Relaxed structures from a DFT study of an adlayer of NH on N/Ti-terminated TiN(100)

They can include metastable forms and reference structures, such as a clean host or a free molecule. Learned potentials proposed many of the starting structures, and made any amorphous part.

A slab (H6N54Ti48), relaxed in rev-vdW-DF2 with the first 48 atoms held:
108
Lattice="10.7848 0 0 -4.148 9.9552 0 0 0 22.5" pbc="T T F"
N 0.01 0 6
Ti 2.084 0.415 6
N 4.158 0.83 6
Ti 6.232 1.244 6
N 8.306 1.659 6
Ti -0.405 2.074 6
N 1.669 2.489 6
Ti 3.743 2.904 6
N 5.817 3.318 6
Ti 7.891 3.733 6
N -0.82 4.148 6
Ti 1.254 4.563 6
N 3.328 4.978 6
Ti 5.402 5.392 6
N 7.476 5.807 6
Ti -1.234 6.222 6
N 0.84 6.637 6
Ti 2.914 7.052 6
N 4.988 7.466 6
Ti 7.062 7.881 6
N -1.649 8.296 6
Ti 0.425 8.711 6
N 2.499 9.126 6
Ti 4.573 9.54 6
Ti 0.01 0 8.115
N 2.084 0.415 8.115
Ti 4.158 0.83 8.115
N 6.232 1.244 8.115
Ti 8.306 1.659 8.115
N -0.405 2.074 8.115
Ti 1.669 2.489 8.115
N 3.743 2.904 8.115
Ti 5.817 3.318 8.115
N 7.891 3.733 8.115
Ti -0.82 4.148 8.115
N 1.254 4.563 8.115
Ti 3.328 4.978 8.115
N 5.402 5.392 8.115
Ti 7.476 5.807 8.115
N -1.234 6.222 8.115
Ti 0.84 6.637 8.115
N 2.914 7.052 8.115
Ti 4.988 7.466 8.115
N 7.062 7.881 8.115
Ti -1.649 8.296 8.115
N 0.425 8.711 8.115
Ti 2.499 9.126 8.115
N 4.573 9.54 8.115
N 0.01 -0.001 10.221
Ti 2.084 0.415 10.231
N 4.158 0.83 10.221
Ti 6.184 1.276 10.245
Ti -0.405 2.074 10.231
Ti 3.791 2.872 10.245
N 5.817 3.318 10.221
Ti 7.891 3.733 10.231
N -0.819 4.149 10.221
Ti 1.206 4.595 10.245
Ti 5.402 5.392 10.231
Ti -1.187 6.19 10.245
N 0.839 6.636 10.221
Ti 2.914 7.051 10.231
N 4.988 7.467 10.221
Ti 7.014 7.913 10.245
Ti 0.425 8.711 10.231
Ti 4.621 9.508 10.245
N 8.3 1.651 10.278
N 1.675 2.498 10.278
N 3.323 4.969 10.278
N 7.482 5.816 10.278
N -1.655 8.287 10.278
N 2.505 9.134 10.278
N 2.084 0.415 12.273
N 6.275 1.216 12.318
Ti 8.309 1.664 12.264
N -0.405 2.074 12.272
Ti 1.666 2.485 12.264
N 3.7 2.932 12.318
N 7.891 3.733 12.273
N 1.297 4.534 12.318
Ti 3.331 4.982 12.264
N 5.402 5.392 12.273
Ti 7.473 5.803 12.264
N -1.278 6.25 12.319
N 2.914 7.052 12.273
N 7.105 7.852 12.319
Ti -1.647 8.3 12.264
N 0.425 8.711 12.273
Ti 2.496 9.121 12.264
N 4.53 9.569 12.319
Ti 0.03 0.03 12.78
Ti 4.138 0.8 12.78
Ti 5.836 3.347 12.779
Ti -0.839 4.119 12.78
Ti 0.859 6.666 12.78
Ti 4.968 7.438 12.78
N 0.112 0.157 14.477
N 4.055 0.675 14.478
N 5.915 3.468 14.477
N -0.922 3.992 14.477
N 0.942 6.787 14.477
N 4.886 7.315 14.477
H 0.172 0.251 15.493
H 3.995 0.584 15.493
H 5.968 3.553 15.494
H -0.982 3.9 15.493
H 1.004 6.873 15.493
H 4.826 7.227 15.493

A slab (H8N56Ti48), relaxed in rev-vdW-DF2 with the first 48 atoms held:
112
Lattice="10.7848 0 0 -4.148 9.9552 0 0 0 22.5" pbc="T T F"
N 0.01 0 6
Ti 2.084 0.415 6
N 4.158 0.83 6
Ti 6.232 1.244 6
N 8.306 1.659 6
Ti -0.405 2.074 6
N 1.669 2.489 6
Ti 3.743 2.904 6
N 5.817 3.318 6
Ti 7.891 3.733 6
N -0.82 4.148 6
Ti 1.254 4.563 6
N 3.328 4.978 6
Ti 5.402 5.392 6
N 7.476 5.807 6
Ti -1.234 6.222 6
N 0.84 6.637 6
Ti 2.914 7.052 6
N 4.988 7.466 6
Ti 7.062 7.881 6
N -1.649 8.296 6
Ti 0.425 8.711 6
N 2.499 9.126 6
Ti 4.573 9.54 6
Ti 0.01 0 8.115
N 2.084 0.415 8.115
Ti 4.158 0.83 8.115
N 6.232 1.244 8.115
Ti 8.306 1.659 8.115
N -0.405 2.074 8.115
Ti 1.669 2.489 8.115
N 3.743 2.904 8.115
Ti 5.817 3.318 8.115
N 7.891 3.733 8.115
Ti -0.82 4.148 8.115
N 1.254 4.563 8.115
Ti 3.328 4.978 8.115
N 5.402 5.392 8.115
Ti 7.476 5.807 8.115
N -1.234 6.222 8.115
Ti 0.84 6.637 8.115
N 2.914 7.052 8.115
Ti 4.988 7.466 8.115
N 7.062 7.881 8.115
Ti -1.649 8.296 8.115
N 0.425 8.711 8.115
Ti 2.499 9.126 8.115
N 4.573 9.54 8.115
Ti 2.067 0.492 10.22
Ti 6.246 1.198 10.223
N 8.298 1.638 10.221
N 1.664 2.492 10.197
Ti 3.7 2.853 10.21
N 5.832 3.315 10.235
Ti 7.942 3.665 10.174
Ti 5.393 5.406 10.169
N 7.501 5.802 10.229
Ti -1.148 6.214 10.202
Ti 2.879 7.077 10.238
Ti 7.032 7.926 10.177
N -1.651 8.305 10.248
Ti 0.458 8.738 10.23
Ti 4.555 9.549 10.214
N 4.155 0.833 10.263
Ti -0.392 2.035 10.296
N -0.797 4.13 10.291
Ti 1.269 4.507 10.25
N 3.335 4.977 10.272
N 0.851 6.635 10.256
N 4.982 7.469 10.295
N 2.499 9.123 10.275
N 6.634 9.949 10.276
N 2.054 0.408 12.248
N -0.546 2.043 12.228
Ti 5.859 3.34 12.19
Ti 7.518 5.798 12.171
Ti -1.685 8.308 12.198
N 6.187 1.323 12.313
N 3.818 2.975 12.254
N 7.919 3.78 12.29
Ti -0.782 4.052 12.338
Ti 3.425 4.888 12.289
N 5.484 5.354 12.282
N -1.277 6.226 12.309
N 7.095 7.847 12.294
N 0.327 8.771 12.324
N 1.271 4.682 12.367
N 2.857 7.124 12.393
Ti 5.052 7.387 12.404
N 4.507 9.588 12.43
Ti 10.765 0.011 12.615
Ti 4.15 0.91 12.565
Ti 2.344 9.243 12.709
Ti 8.241 1.788 12.825
Ti 0.672 6.721 12.781
N 1.092 3.83 13.51
N 3.52 6.541 13.532
Ti 1.8 1.824 13.611
N 5.111 9.018 13.611
H 1.046 4.478 14.322
N 0.551 0.729 14.408
N 3.514 1.335 14.351
H 3.047 6.882 14.383
N 2.329 9.29 14.436
H 4.531 9.278 14.427
N 8.354 2.025 14.534
N 0.598 6.569 14.506
H -0.236 0.942 15.036
H 3.663 0.665 15.117
H 2.149 9.478 15.425
H 8.306 2.318 15.513
H 0.405 6.66 15.506

A slab (H8N56Ti48), relaxed in rev-vdW-DF2 with the first 48 atoms held:
112
Lattice="10.7848 0 0 -4.148 9.9552 0 0 0 22.5" pbc="T T F"
N 0.01 0 6
Ti 2.084 0.415 6
N 4.158 0.83 6
Ti 6.232 1.244 6
N 8.306 1.659 6
Ti -0.405 2.074 6
N 1.669 2.489 6
Ti 3.743 2.904 6
N 5.817 3.318 6
Ti 7.891 3.733 6
N -0.82 4.148 6
Ti 1.254 4.563 6
N 3.328 4.978 6
Ti 5.402 5.392 6
N 7.476 5.807 6
Ti -1.234 6.222 6
N 0.84 6.637 6
Ti 2.914 7.052 6
N 4.988 7.466 6
Ti 7.062 7.881 6
N -1.649 8.296 6
Ti 0.425 8.711 6
N 2.499 9.126 6
Ti 4.573 9.54 6
Ti 0.01 0 8.115
N 2.084 0.415 8.115
Ti 4.158 0.83 8.115
N 6.232 1.244 8.115
Ti 8.306 1.659 8.115
N -0.405 2.074 8.115
Ti 1.669 2.489 8.115
N 3.743 2.904 8.115
Ti 5.817 3.318 8.115
N 7.891 3.733 8.115
Ti -0.82 4.148 8.115
N 1.254 4.563 8.115
Ti 3.328 4.978 8.115
N 5.402 5.392 8.115
Ti 7.476 5.807 8.115
N -1.234 6.222 8.115
Ti 0.84 6.637 8.115
N 2.914 7.052 8.115
Ti 4.988 7.466 8.115
N 7.062 7.881 8.115
Ti -1.649 8.296 8.115
N 0.425 8.711 8.115
Ti 2.499 9.126 8.115
N 4.573 9.54 8.115
Ti 2.046 0.489 10.221
N 4.154 0.83 10.246
Ti 6.261 1.238 10.203
N 8.304 1.649 10.212
N 1.661 2.495 10.192
Ti 3.705 2.874 10.214
N 5.83 3.316 10.227
Ti 7.915 3.739 10.202
Ti 5.45 5.405 10.189
N 7.492 5.806 10.201
Ti -1.225 6.221 10.228
N 0.844 6.632 10.244
Ti 2.901 7.024 10.248
Ti 7.056 7.863 10.213
Ti 0.424 8.709 10.213
N 2.504 9.118 10.249
Ti 4.607 9.55 10.22
N 0.004 0.006 10.284
Ti -0.404 2.053 10.306
N -0.811 4.141 10.268
Ti 1.273 4.522 10.251
N 3.328 4.962 10.294
N 4.986 7.463 10.312
N -1.657 8.31 10.251
N 2.062 0.414 12.242
N 3.863 2.931 12.226
Ti 5.872 3.326 12.199
Ti -0.888 4.111 12.244
N 5.436 5.344 12.239
Ti -1.675 8.303 12.216
Ti 2.369 9.223 12.214
N 6.211 1.272 12.318
N -0.532 2.124 12.27
N 7.896 3.755 12.31
N -1.257 6.239 12.305
N 7.087 7.884 12.268
N 0.38 8.767 12.339
N 1.211 4.662 12.383
Ti 3.35 4.827 12.381
N 2.866 7.13 12.417
Ti 5.081 7.362 12.433
N 4.505 9.594 12.42
Ti 4.191 0.875 12.487
Ti -0.001 0.044 12.625
Ti 8.236 1.752 12.809
Ti 7.501 5.809 12.792
Ti 0.695 6.726 12.778
N 1.734 3.962 13.528
Ti 1.929 1.828 13.616
N 3.531 6.542 13.552
N 5.083 9.024 13.61
N 3.609 1.244 14.327
H 1.504 4.556 14.347
N 0.589 0.794 14.387
H 3.013 6.798 14.409
H 4.634 9.439 14.441
N 8.188 1.726 14.541
N 7.384 5.872 14.502
N 0.711 6.686 14.517
H -0.191 1.046 15.011
H 3.706 0.561 15.088
H 8.005 1.941 15.524
H 7.302 5.932 15.519
H 0.434 6.753 15.499

A slab (H8N56Ti48), relaxed in rev-vdW-DF2 with the first 48 atoms held:
112
Lattice="10.7848 0 0 -4.148 9.9552 0 0 0 22.5" pbc="T T F"
N 0.01 0 6
Ti 2.084 0.415 6
N 4.158 0.83 6
Ti 6.232 1.244 6
N 8.306 1.659 6
Ti -0.405 2.074 6
N 1.669 2.489 6
Ti 3.743 2.904 6
N 5.817 3.318 6
Ti 7.891 3.733 6
N -0.82 4.148 6
Ti 1.254 4.563 6
N 3.328 4.978 6
Ti 5.402 5.392 6
N 7.476 5.807 6
Ti -1.234 6.222 6
N 0.84 6.637 6
Ti 2.914 7.052 6
N 4.988 7.466 6
Ti 7.062 7.881 6
N -1.649 8.296 6
Ti 0.425 8.711 6
N 2.499 9.126 6
Ti 4.573 9.54 6
Ti 0.01 0 8.115
N 2.084 0.415 8.115
Ti 4.158 0.83 8.115
N 6.232 1.244 8.115
Ti 8.306 1.659 8.115
N -0.405 2.074 8.115
Ti 1.669 2.489 8.115
N 3.743 2.904 8.115
Ti 5.817 3.318 8.115
N 7.891 3.733 8.115
Ti -0.82 4.148 8.115
N 1.254 4.563 8.115
Ti 3.328 4.978 8.115
N 5.402 5.392 8.115
Ti 7.476 5.807 8.115
N -1.234 6.222 8.115
Ti 0.84 6.637 8.115
N 2.914 7.052 8.115
Ti 4.988 7.466 8.115
N 7.062 7.881 8.115
Ti -1.649 8.296 8.115
N 0.425 8.711 8.115
Ti 2.499 9.126 8.115
N 4.573 9.54 8.115
Ti 2.044 0.489 10.219
Ti 6.25 1.241 10.207
N 8.296 1.646 10.207
N 1.658 2.496 10.194
Ti 3.698 2.866 10.208
N 5.831 3.319 10.237
Ti 7.929 3.734 10.209
Ti 1.251 4.517 10.247
Ti 5.463 5.407 10.181
N 7.502 5.801 10.203
Ti -1.218 6.203 10.245
N 0.843 6.637 10.241
Ti 2.896 7.043 10.246
Ti 7.058 7.857 10.21
Ti 0.417 8.721 10.214
N 2.496 9.125 10.248
Ti 4.599 9.546 10.216
N 4.145 0.838 10.251
Ti -0.408 2.051 10.309
N -0.804 4.134 10.299
N 3.338 4.973 10.277
N 4.988 7.462 10.307
N -1.658 8.305 10.254
N 6.637 9.95 10.271
N 2.042 0.409 12.24
N -0.559 2.048 12.237
Ti 5.868 3.332 12.207
N 5.462 5.344 12.234
Ti -1.678 8.307 12.219
Ti 2.35 9.241 12.215
N 6.189 1.284 12.328
N 3.814 2.979 12.261
N 7.926 3.747 12.311
Ti -0.791 4.07 12.34
Ti 3.418 4.878 12.288
N -1.236 6.237 12.322
N 7.09 7.875 12.265
N 0.364 8.784 12.343
N 1.269 4.699 12.369
N 2.864 7.151 12.398
Ti 5.083 7.361 12.428
N 4.483 9.582 12.409
Ti 4.149 0.905 12.521
Ti 10.759 0.009 12.608
Ti 8.225 1.746 12.801
Ti 7.525 5.795 12.784
Ti 0.708 6.752 12.78
N 1.104 3.844 13.516
N 3.523 6.542 13.525
Ti 1.818 1.816 13.609
N 5.058 9.014 13.6
N 3.535 1.283 14.331
H 1.077 4.481 14.334
N 0.547 0.731 14.394
H 2.991 6.768 14.382
H 4.618 9.436 14.434
N 8.2 1.723 14.537
N 7.379 5.86 14.494
N 0.749 6.733 14.519
H -0.234 0.963 15.024
H 3.629 0.617 15.109
H 8.03 1.958 15.517
H 7.285 5.919 15.509
H 0.501 6.831 15.506

A slab (H8N56Ti48), relaxed in rev-vdW-DF2 with the first 48 atoms held:
112
Lattice="10.7848 0 0 -4.148 9.9552 0 0 0 22.5" pbc="T T F"
N 0.01 0 6
Ti 2.084 0.415 6
N 4.158 0.83 6
Ti 6.232 1.244 6
N 8.306 1.659 6
Ti -0.405 2.074 6
N 1.669 2.489 6
Ti 3.743 2.904 6
N 5.817 3.318 6
Ti 7.891 3.733 6
N -0.82 4.148 6
Ti 1.254 4.563 6
N 3.328 4.978 6
Ti 5.402 5.392 6
N 7.476 5.807 6
Ti -1.234 6.222 6
N 0.84 6.637 6
Ti 2.914 7.052 6
N 4.988 7.466 6
Ti 7.062 7.881 6
N -1.649 8.296 6
Ti 0.425 8.711 6
N 2.499 9.126 6
Ti 4.573 9.54 6
Ti 0.01 0 8.115
N 2.084 0.415 8.115
Ti 4.158 0.83 8.115
N 6.232 1.244 8.115
Ti 8.306 1.659 8.115
N -0.405 2.074 8.115
Ti 1.669 2.489 8.115
N 3.743 2.904 8.115
Ti 5.817 3.318 8.115
N 7.891 3.733 8.115
Ti -0.82 4.148 8.115
N 1.254 4.563 8.115
Ti 3.328 4.978 8.115
N 5.402 5.392 8.115
Ti 7.476 5.807 8.115
N -1.234 6.222 8.115
Ti 0.84 6.637 8.115
N 2.914 7.052 8.115
Ti 4.988 7.466 8.115
N 7.062 7.881 8.115
Ti -1.649 8.296 8.115
N 0.425 8.711 8.115
Ti 2.499 9.126 8.115
N 4.573 9.54 8.115
Ti 2.042 0.499 10.218
Ti 6.27 1.2 10.228
N 8.297 1.642 10.215
N 1.66 2.489 10.202
Ti 3.709 2.85 10.208
N 5.833 3.308 10.247
Ti 7.926 3.722 10.204
Ti 1.262 4.471 10.238
Ti 5.47 5.408 10.175
N 7.492 5.801 10.211
Ti -1.287 6.187 10.199
Ti 2.951 7.094 10.215
Ti 7.032 7.869 10.204
N -1.659 8.309 10.246
Ti 0.452 8.792 10.193
Ti 4.562 9.543 10.217
N 4.153 0.841 10.269
Ti -0.412 2.042 10.297
N -0.804 4.134 10.291
N 3.337 4.975 10.273
N 0.829 6.645 10.255
N 4.99 7.466 10.304
N 2.502 9.127 10.27
N 6.632 9.949 10.27
N 2.042 0.407 12.244
N -0.542 2.054 12.228
Ti 5.876 3.338 12.211
N 5.461 5.347 12.244
Ti 0.715 6.754 12.185
Ti -1.69 8.308 12.196
N 6.19 1.304 12.335
N 3.817 2.986 12.264
N 7.925 3.756 12.285
Ti -0.803 4.051 12.339
Ti 3.446 4.871 12.272
N 7.09 7.876 12.256
N 0.331 8.755 12.325
N 1.286 4.712 12.376
N -1.205 6.237 12.351
N 2.855 7.133 12.37
Ti 5.048 7.372 12.424
N 4.5 9.574 12.447
Ti 4.141 0.902 12.534
Ti 10.768 0 12.617
Ti 2.33 9.219 12.744
Ti 8.243 1.762 12.819
Ti 7.528 5.807 12.774
N 1.027 3.894 13.537
N 3.454 6.52 13.525
Ti 1.791 1.839 13.598
N 5.117 9.005 13.622
N 3.497 1.335 14.331
N 0.541 0.76 14.401
H 1.061 4.496 14.375
H 3.088 6.998 14.366
N 8.322 1.945 14.534
N 7.402 5.868 14.488
N 2.255 9.089 14.476
H 4.575 9.29 14.454
H -0.264 0.978 15.008
H 3.634 0.671 15.104
H 8.209 2.27 15.497
H 7.298 5.923 15.503
H 2.061 9.25 15.467

A slab (H9N57Ti48), relaxed in rev-vdW-DF2 with the first 48 atoms held:
114
Lattice="10.7848 0 0 -4.148 9.9552 0 0 0 22.5" pbc="T T F"
N 0.01 0 6
Ti 2.084 0.415 6
N 4.158 0.83 6
Ti 6.232 1.244 6
N 8.306 1.659 6
Ti -0.405 2.074 6
N 1.669 2.489 6
Ti 3.743 2.904 6
N 5.817 3.318 6
Ti 7.891 3.733 6
N -0.82 4.148 6
Ti 1.254 4.563 6
N 3.328 4.978 6
Ti 5.402 5.392 6
N 7.476 5.807 6
Ti -1.234 6.222 6
N 0.84 6.637 6
Ti 2.914 7.052 6
N 4.988 7.466 6
Ti 7.062 7.881 6
N -1.649 8.296 6
Ti 0.425 8.711 6
N 2.499 9.126 6
Ti 4.573 9.54 6
Ti 0.01 0 8.115
N 2.084 0.415 8.115
Ti 4.158 0.83 8.115
N 6.232 1.244 8.115
Ti 8.306 1.659 8.115
N -0.405 2.074 8.115
Ti 1.669 2.489 8.115
N 3.743 2.904 8.115
Ti 5.817 3.318 8.115
N 7.891 3.733 8.115
Ti -0.82 4.148 8.115
N 1.254 4.563 8.115
Ti 3.328 4.978 8.115
N 5.402 5.392 8.115
Ti 7.476 5.807 8.115
N -1.234 6.222 8.115
Ti 0.84 6.637 8.115
N 2.914 7.052 8.115
Ti 4.988 7.466 8.115
N 7.062 7.881 8.115
Ti -1.649 8.296 8.115
N 0.425 8.711 8.115
Ti 2.499 9.126 8.115
N 4.573 9.54 8.115
Ti 2.058 0.49 10.225
Ti 6.272 1.197 10.223
N 8.305 1.644 10.213
N 1.664 2.495 10.192
Ti 3.71 2.864 10.219
N 5.831 3.31 10.231
Ti 7.913 3.737 10.196
Ti 5.44 5.414 10.186
N 7.487 5.81 10.194
Ti -1.226 6.223 10.222
N 0.846 6.632 10.243
Ti 2.899 7.057 10.245
Ti 7.043 7.87 10.209
Ti 0.466 8.716 10.23
Ti 4.574 9.54 10.222
N 0.001 0.006 10.277
N 4.164 0.826 10.254
Ti -0.404 2.045 10.308
N -0.812 4.141 10.27
Ti 1.278 4.521 10.252
N 3.327 4.966 10.29
N 4.983 7.466 10.307
N -1.651 8.313 10.254
N 2.51 9.114 10.275
N 2.071 0.414 12.246
N 3.87 2.931 12.218
Ti 5.87 3.34 12.195
N 5.428 5.343 12.231
Ti -1.686 8.3 12.21
N 6.211 1.307 12.301
N -0.521 2.127 12.255
N 7.891 3.768 12.281
Ti -0.895 4.11 12.252
N -1.277 6.242 12.279
N 7.09 7.894 12.255
N 0.343 8.754 12.318
N 1.212 4.652 12.364
Ti 3.348 4.833 12.386
N 2.873 7.094 12.409
Ti 5.055 7.382 12.44
N 4.535 9.59 12.443
Ti 4.197 0.877 12.529
Ti 0.007 0.039 12.64
Ti 2.37 9.217 12.701
Ti 8.254 1.786 12.834
Ti 7.485 5.82 12.769
Ti 0.666 6.694 12.786
N 1.727 3.959 13.512
Ti 1.911 1.842 13.615
N 3.527 6.527 13.562
N 5.139 9.027 13.628
N 3.588 1.292 14.339
H 1.478 4.558 14.324
N 0.584 0.809 14.394
H 3.061 6.896 14.406
N 2.333 9.249 14.425
H 4.567 9.299 14.446
N 8.333 2.007 14.541
N 7.356 5.892 14.479
N 0.551 6.496 14.501
H -0.211 1.053 15.003
H 3.746 0.608 15.089
H 2.147 9.411 15.418
H 8.245 2.358 15.498
H 7.256 5.966 15.493
H 0.219 6.49 15.468

A slab (H9N57Ti48), relaxed in rev-vdW-DF2 with the first 48 atoms held:
114
Lattice="10.7848 0 0 -4.148 9.9552 0 0 0 22.5" pbc="T T F"
N 0.01 0 6
Ti 2.084 0.415 6
N 4.158 0.83 6
Ti 6.232 1.244 6
N 8.306 1.659 6
Ti -0.405 2.074 6
N 1.669 2.489 6
Ti 3.743 2.904 6
N 5.817 3.318 6
Ti 7.891 3.733 6
N -0.82 4.148 6
Ti 1.254 4.563 6
N 3.328 4.978 6
Ti 5.402 5.392 6
N 7.476 5.807 6
Ti -1.234 6.222 6
N 0.84 6.637 6
Ti 2.914 7.052 6
N 4.988 7.466 6
Ti 7.062 7.881 6
N -1.649 8.296 6
Ti 0.425 8.711 6
N 2.499 9.126 6
Ti 4.573 9.54 6
Ti 0.01 0 8.115
N 2.084 0.415 8.115
Ti 4.158 0.83 8.115
N 6.232 1.244 8.115
Ti 8.306 1.659 8.115
N -0.405 2.074 8.115
Ti 1.669 2.489 8.115
N 3.743 2.904 8.115
Ti 5.817 3.318 8.115
N 7.891 3.733 8.115
Ti -0.82 4.148 8.115
N 1.254 4.563 8.115
Ti 3.328 4.978 8.115
N 5.402 5.392 8.115
Ti 7.476 5.807 8.115
N -1.234 6.222 8.115
Ti 0.84 6.637 8.115
N 2.914 7.052 8.115
Ti 4.988 7.466 8.115
N 7.062 7.881 8.115
Ti -1.649 8.296 8.115
N 0.425 8.711 8.115
Ti 2.499 9.126 8.115
N 4.573 9.54 8.115
Ti 2.069 0.501 10.215
N 8.294 1.648 10.244
N 1.67 2.492 10.188
N 5.832 3.307 10.203
Ti 7.856 3.658 10.19
Ti 1.314 4.509 10.246
Ti 5.381 5.347 10.182
N 7.491 5.812 10.226
Ti -1.147 6.23 10.184
Ti 2.896 7.044 10.246
Ti 7.019 7.94 10.172
N -1.651 8.31 10.247
Ti 0.48 8.718 10.229
Ti 4.547 9.563 10.221
N -0.002 0.011 10.286
N 4.16 0.823 10.258
Ti 6.237 1.251 10.293
Ti -0.396 2.039 10.308
Ti 3.764 2.88 10.261
N -0.817 4.141 10.267
N 3.331 4.966 10.308
N 0.857 6.627 10.256
N 4.982 7.472 10.291
N 2.504 9.123 10.269
N 3.866 2.94 12.185
Ti -0.88 4.12 12.232
N 5.464 5.405 12.198
Ti 7.505 5.818 12.164
Ti -1.684 8.294 12.193
N 2.078 0.415 12.266
N 6.167 1.293 12.328
N -0.512 2.141 12.257
N 7.888 3.806 12.3
N -1.289 6.231 12.288
N 7.086 7.856 12.293
N 0.349 8.74 12.305
N 1.228 4.645 12.379
N 2.871 7.085 12.416
Ti 5.054 7.39 12.406
N 4.517 9.602 12.435
Ti 4.172 0.851 12.528
Ti 3.353 4.81 12.469
Ti -0.007 0.03 12.649
Ti 2.361 9.198 12.725
Ti 8.254 1.789 12.767
Ti 5.808 3.416 12.799
Ti 0.663 6.688 12.795
N 1.701 3.941 13.541
Ti 1.884 1.834 13.614
N 3.549 6.544 13.569
N 5.107 9.022 13.618
N 3.56 1.273 14.31
H 1.424 4.535 14.348
N 0.545 0.754 14.383
H 3.113 6.957 14.411
N 2.285 9.171 14.445
H 4.537 9.301 14.435
N 8.254 1.957 14.481
N 5.392 3.777 14.454
N 0.53 6.48 14.508
H 4.214 1.939 14.771
H -0.22 0.989 15.03
H 8.034 2.204 15.449
H 5.195 4.188 15.369
H 1.95 9.291 15.405
H 0.271 6.531 15.496

A slab (H9N57Ti48), relaxed in rev-vdW-DF2 with the first 48 atoms held:
114
Lattice="10.7848 0 0 -4.148 9.9552 0 0 0 22.5" pbc="T T F"
N 0.01 0 6
Ti 2.084 0.415 6
N 4.158 0.83 6
Ti 6.232 1.244 6
N 8.306 1.659 6
Ti -0.405 2.074 6
N 1.669 2.489 6
Ti 3.743 2.904 6
N 5.817 3.318 6
Ti 7.891 3.733 6
N -0.82 4.148 6
Ti 1.254 4.563 6
N 3.328 4.978 6
Ti 5.402 5.392 6
N 7.476 5.807 6
Ti -1.234 6.222 6
N 0.84 6.637 6
Ti 2.914 7.052 6
N 4.988 7.466 6
Ti 7.062 7.881 6
N -1.649 8.296 6
Ti 0.425 8.711 6
N 2.499 9.126 6
Ti 4.573 9.54 6
Ti 0.01 0 8.115
N 2.084 0.415 8.115
Ti 4.158 0.83 8.115
N 6.232 1.244 8.115
Ti 8.306 1.659 8.115
N -0.405 2.074 8.115
Ti 1.669 2.489 8.115
N 3.743 2.904 8.115
Ti 5.817 3.318 8.115
N 7.891 3.733 8.115
Ti -0.82 4.148 8.115
N 1.254 4.563 8.115
Ti 3.328 4.978 8.115
N 5.402 5.392 8.115
Ti 7.476 5.807 8.115
N -1.234 6.222 8.115
Ti 0.84 6.637 8.115
N 2.914 7.052 8.115
Ti 4.988 7.466 8.115
N 7.062 7.881 8.115
Ti -1.649 8.296 8.115
N 0.425 8.711 8.115
Ti 2.499 9.126 8.115
N 4.573 9.54 8.115
Ti 2.065 0.5 10.219
N 8.294 1.648 10.241
N 1.669 2.493 10.186
N 5.829 3.304 10.204
Ti 7.855 3.66 10.189
Ti 5.377 5.345 10.184
N 7.492 5.812 10.225
Ti -1.145 6.23 10.187
Ti 2.896 7.042 10.249
Ti 7.019 7.941 10.173
N -1.649 8.309 10.245
Ti 0.481 8.724 10.227
Ti 4.546 9.561 10.22
N -0.005 0.011 10.285
N 4.162 0.822 10.256
Ti 6.245 1.252 10.291
Ti -0.4 2.041 10.296
Ti 3.762 2.876 10.261
N -0.817 4.142 10.267
Ti 1.318 4.508 10.254
N 3.332 4.962 10.315
N 0.858 6.627 10.26
N 4.982 7.473 10.291
N 2.505 9.121 10.271
N 2.062 0.411 12.234
N 3.843 2.901 12.206
Ti -0.88 4.114 12.231
N 5.464 5.41 12.187
Ti 7.505 5.816 12.164
Ti -1.686 8.3 12.191
N 6.182 1.29 12.32
N -0.519 2.134 12.25
N 7.888 3.807 12.298
N -1.289 6.229 12.288
N 7.089 7.859 12.29
N 0.348 8.751 12.319
N 1.23 4.637 12.39
N 2.868 7.083 12.42
Ti 5.057 7.393 12.406
N 4.52 9.6 12.434
Ti 4.185 0.862 12.521
Ti 3.361 4.809 12.484
Ti -0.003 0.052 12.625
Ti 2.362 9.202 12.734
Ti 8.25 1.79 12.768
Ti 5.802 3.417 12.808
Ti 0.661 6.685 12.791
Ti 1.917 1.822 13.625
N 1.725 3.946 13.553
N 3.554 6.55 13.571
N 5.131 9.035 13.614
N 3.559 1.213 14.338
N 0.567 0.802 14.389
N 5.359 3.821 14.43
H 1.449 4.541 14.359
H 3.118 6.956 14.415
H 4.562 9.312 14.433
N 8.255 1.979 14.483
N 0.537 6.496 14.508
N 2.324 9.194 14.457
H -0.217 1.02 15.019
H 3.772 0.547 15.09
H 8.04 2.256 15.443
H 5.027 3.985 15.382
H 2.116 9.333 15.449
H 0.296 6.522 15.501
